Relaxed structures from a DFT study of these cases:
- bis(ethylcyclopentadienyl)ruthenium adsorbed on a full inhibitor layer of methanethiol (bound by MeSH → CH3S* + ½ H2; 6.1 per nm²) on bare Cu(111)
- the reaction [CH3S]* + Ru(EtCp)2 → EtCp* + [CH3S]Ru(EtCp)* (Ru(EtCp)2 = bis(ethylcyclopentadienyl)ruthenium) at a full inhibitor layer of methanethiol (bound by MeSH → CH3S* + ½ H2; 6.1 per nm²) on bare Cu(111)
- the reaction Ru(EtCp)2 → C14H17Ru* + H* (by C-H scission; Ru(EtCp)2 = bis(ethylcyclopentadienyl)ruthenium) at a full inhibitor layer of methanethiol (bound by MeSH → CH3S* + ½ H2; 6.1 per nm²) on bare Cu(111)
- bis(ethylcyclopentadienyl)ruthenium adsorbed on a full inhibitor layer of methanethiol (bound by MeSH → CH3S* + ½ H2; 6.1 per nm²), less one molecule per cell, on bare Cu(111)
- the reaction Ru(EtCp)2 → C14H17Ru* + H* (by C-H scission; Ru(EtCp)2 = bis(ethylcyclopentadienyl)ruthenium) at a full inhibitor layer of methanethiol (bound by MeSH → CH3S* + ½ H2; 6.1 per nm²), less one molecule per cell, on bare Cu(111)
- the reaction [CH3S]* + Ru(EtCp)2 → EtCp* + [CH3S]Ru(EtCp) (Ru(EtCp)2 = bis(ethylcyclopentadienyl)ruthenium) at a full inhibitor layer of methanethiol (bound by MeSH → CH3S* + ½ H2; 6.1 per nm²), less one molecule per cell, on bare Cu(111)

They can include metastable forms and reference structures, such as a clean host or a free molecule. Learned potentials proposed many of the starting structures, and made any amorphous part.

A slab (C14Cu108H30S7), relaxed in r2SCAN+rVV10 with the first 54 atoms held:
159
Lattice="13.0813 0 0 -6.5407 11.3288 0 0 0 30" pbc="T T F"
Cu 2.907 0 6
Cu 7.267 0 6
Cu 11.628 0 6
Cu 0.727 1.259 6
Cu 5.087 1.259 6
Cu 9.448 1.259 6
Cu -1.454 2.518 6
Cu 2.907 2.518 6
Cu 7.267 2.518 6
Cu 0.727 3.776 6
Cu 5.087 3.776 6
Cu 9.448 3.776 6
Cu -1.454 5.035 6
Cu 2.907 5.035 6
Cu 7.267 5.035 6
Cu -3.634 6.294 6
Cu 0.727 6.294 6
Cu 5.087 6.294 6
Cu -1.454 7.553 6
Cu 2.907 7.553 6
Cu 7.267 7.553 6
Cu -3.634 8.811 6
Cu 0.727 8.811 6
Cu 5.087 8.811 6
Cu -5.814 10.07 6
Cu -1.453 10.07 6
Cu 2.907 10.07 6
Cu 1.454 0 8.056
Cu 5.814 0 8.056
Cu 10.174 0 8.056
Cu -0.727 1.259 8.056
Cu 3.634 1.259 8.056
Cu 7.994 1.259 8.056
Cu 1.454 2.518 8.056
Cu 5.814 2.518 8.056
Cu 10.174 2.518 8.056
Cu -0.727 3.776 8.056
Cu 3.634 3.776 8.056
Cu 7.994 3.776 8.056
Cu -2.907 5.035 8.056
Cu 1.454 5.035 8.056
Cu 5.814 5.035 8.056
Cu -0.727 6.294 8.056
Cu 3.634 6.294 8.056
Cu 7.994 6.294 8.056
Cu -2.907 7.553 8.056
Cu 1.454 7.553 8.056
Cu 5.814 7.553 8.056
Cu -5.087 8.811 8.056
Cu -0.727 8.811 8.056
Cu 3.634 8.811 8.056
Cu -2.907 10.07 8.056
Cu 1.454 10.07 8.056
Cu 5.814 10.07 8.056
Cu 10.878 1.231 10.096
Cu 2.169 1.262 10.127
Cu 6.523 1.257 10.11
Cu 0 2.504 10.087
Cu 4.353 2.512 10.086
Cu 8.714 2.493 10.09
Cu 2.163 3.75 10.115
Cu 6.559 3.762 10.126
Cu 10.901 3.772 10.115
Cu -0.002 5.007 10.101
Cu 4.354 5.025 10.07
Cu 8.718 5.016 10.079
Cu -2.188 6.283 10.115
Cu 2.174 6.304 10.098
Cu 6.524 6.29 10.068
Cu -0.021 7.545 10.113
Cu 8.703 7.522 10.108
Cu 4.331 7.577 10.134
Cu -2.202 8.783 10.127
Cu 2.154 8.796 10.148
Cu 6.528 8.807 10.145
Cu 4.345 10.036 10.102
Cu -4.352 10.063 10.088
Cu -0.013 10.062 10.084
Cu -6.524 11.32 10.117
Cu -2.195 11.326 10.113
Cu 2.184 11.305 10.112
Cu 7.278 0.023 12.081
Cu 2.874 0.069 12.144
Cu 11.61 2.475 12.08
Cu 9.457 3.769 12.104
Cu 5.119 3.86 12.096
Cu 2.902 5.032 12.067
Cu 7.262 5.062 12.134
Cu 0.754 6.264 12.095
Cu 5.038 6.304 12.072
Cu 7.185 7.537 12.141
Cu -3.683 8.716 12.128
Cu -1.544 10.057 12.109
Cu 5.088 11.297 12.077
Cu 0.662 1.242 12.205
Cu 9.473 1.2 12.19
Cu 5.107 1.255 12.159
Cu 2.936 2.546 12.181
Cu 7.277 2.539 12.194
Cu 0.727 3.773 12.198
Cu -1.458 4.961 12.16
Cu 9.469 6.219 12.16
Cu -1.498 7.534 12.206
Cu 2.856 7.514 12.248
Cu 0.673 8.801 12.172
Cu 5.103 8.821 12.239
Cu 2.899 10.044 12.166
Cu -5.788 10.066 12.169
S 4.425 2.467 13.938
S -4.154 10.087 13.907
S -0.256 10.081 13.907
S 8.7 2.352 13.989
S -0.927 6.195 13.964
S 8.019 6.393 13.956
S 0.719 2.497 14.087
C 3.074 9.631 14.293
C 4.502 9.582 14.347
C 2.603 8.281 14.415
C 3.714 7.416 14.535
C 4.895 8.225 14.463
H 5.145 10.444 14.473
H 2.479 10.514 14.489
H -1.56 3.226 14.598
H 4.482 5.415 14.591
H 5.898 7.865 14.643
H 1.578 7.987 14.598
H 2.738 5.518 14.682
H 6.622 4.548 14.796
C 3.663 5.999 15.021
H 7.151 0.83 15.086
H 11.804 1.558 15.125
C -0.839 2.553 15.058
H -2.699 5.083 15.2
C 7.313 5.268 15.233
H -5.842 11.246 15.191
H 4.253 0.447 15.254
C -5.265 10.334 15.347
C 3.981 1.487 15.425
C 7.743 1.686 15.411
C -2.047 5.929 15.402
H -1.964 9.247 15.393
C -0.878 9.317 15.456
H 7.168 9.469 15.46
H 2.906 1.582 15.581
H -2.645 6.823 15.562
H -0.442 8.325 15.569
H 8.141 4.741 15.706
H 7.086 2.472 15.78
H 6.798 5.89 15.966
H -0.585 2.916 16.055
H 8.454 1.394 16.183
H -4.634 10.444 16.23
H 4.531 1.901 16.269
H -1.416 5.724 16.267
H -0.579 9.959 16.285
C 3.739 5.927 16.549
H 3.745 4.887 16.883
H 4.645 6.413 16.921
H 2.884 6.431 17.005

A molecule (C8H12RuS), relaxed in r2SCAN+rVV10:
22
C8H12RuS
C -2.098 -0.573 -2.245
S -0.656 0.499 -2.521
H -2.348 -1.082 -3.174
H -1.871 -1.306 -1.474
H -2.945 0.038 -1.933
Ru 1.007 0.667 -1.121
C 1.263 1.16 0.924
C 0.707 -0.167 0.757
C -0.577 -0.688 1.31
C -1.682 0.356 1.408
C 1.69 -0.933 0.023
C 2.826 -0.09 -0.23
C 2.565 1.186 0.34
H 0.779 1.99 1.415
H -0.904 -1.527 0.689
H -0.379 -1.109 2.305
H -1.859 0.814 0.434
H -1.417 1.149 2.109
H -2.611 -0.096 1.758
H 1.592 -1.969 -0.266
H 3.711 -0.369 -0.78
H 3.208 2.05 0.273
